Relaxed surfaces of BaCd2As2O8 (R-3)

Miller indices refer to the conventional cell with roughly a = 5.5 Å, c = 20.3 Å. A slab's termination, or an adsorbate's site, needn't be the most stable one. Unless it was free, the lattice is the bulk crystal's, which may come from another functional.

A (0001) slab (8 As, 4 Ba, 8 Cd and 32 O atoms), relaxed in r2SCAN:
52
Lattice="5.3206 0 0 0 9.2155 0 0 0 30.6976" pbc="T T F"
O 2.647 1.063 8.063
O 0.044 6.615 8.057
Ba 5.3 9.174 8.131
As 2.63 1.47 9.692
As 0.019 6.226 9.673
O 1.941 2.953 10.105
O 4.466 4.85 10.144
O 4.251 1.365 10.233
O 1.603 6.089 10.278
O 1.647 0.232 10.368
O 4.642 7.67 10.357
Cd 0.01 3.088 11.261
Cd 2.651 7.697 11.379
Cd 2.677 4.62 11.617
Cd 5.3 0.001 12.031
O 3.575 2.883 12.797
O 0.711 4.649 12.827
O 1.019 1.757 12.935
O 3.729 6.268 12.862
O 3.273 0.102 12.963
O 0.965 7.44 12.971
As 0.013 6.088 13.427
As 2.642 1.617 13.47
O 2.681 1.702 15.123
O 5.31 6.016 15.084
Ba 2.667 7.579 15.344
Ba 5.314 3.173 15.354
O 2.671 4.735 15.614
O 5.3 9.049 15.574
As 0.019 9.135 17.228
As 2.647 4.663 17.271
O 4.708 1.434 17.735
O 1.695 3.311 17.726
O 4.252 4.484 17.836
O 1.642 8.995 17.762
O 1.949 6.102 17.87
O 4.406 7.868 17.9
Cd 2.681 1.535 18.666
Cd 5.304 6.131 19.081
Cd 0.009 3.055 19.319
Cd 2.65 7.663 19.437
O 1.013 1.304 20.33
O 3.339 3.081 20.341
O 1.057 4.662 20.42
O 3.729 0.171 20.465
O 3.515 5.901 20.554
O 0.719 7.799 20.592
As 0.03 0.066 21.005
As 2.641 4.525 21.025
O 0.013 0.473 22.635
Ba 2.681 1.577 22.566
O 2.617 4.136 22.641

A (0001) slab (4 As, 2 Ba, 4 Cd and 16 O atoms), relaxed in r2SCAN:
26
Lattice="5.3206 0 0 -2.6603 4.6077 0 0 0 29.9946" pbc="T T F"
Cd 0 0 8.985
O 3.204 0.042 9.091
O 1.095 1.812 9.091
O 3.682 2.754 9.091
As 2.66 1.536 9.677
O 2.66 1.536 11.353
Ba 0 3.072 11.356
O 0 0 11.482
As 0 0 13.152
O -0.584 1.499 13.716
O 1.654 3.352 13.716
O -1.07 4.364 13.716
Cd 2.66 1.536 14.548
Cd 0 3.072 15.447
O 3.73 0.243 16.279
O 1.006 1.256 16.279
O 3.245 3.109 16.279
As 0 0 16.843
O 0 0 18.512
Ba 2.66 1.536 18.639
O 0 3.072 18.641
As 0 3.072 20.318
O -1.022 1.854 20.904
O 1.566 2.796 20.904
O -0.544 4.565 20.904
Cd 0 0 21.01
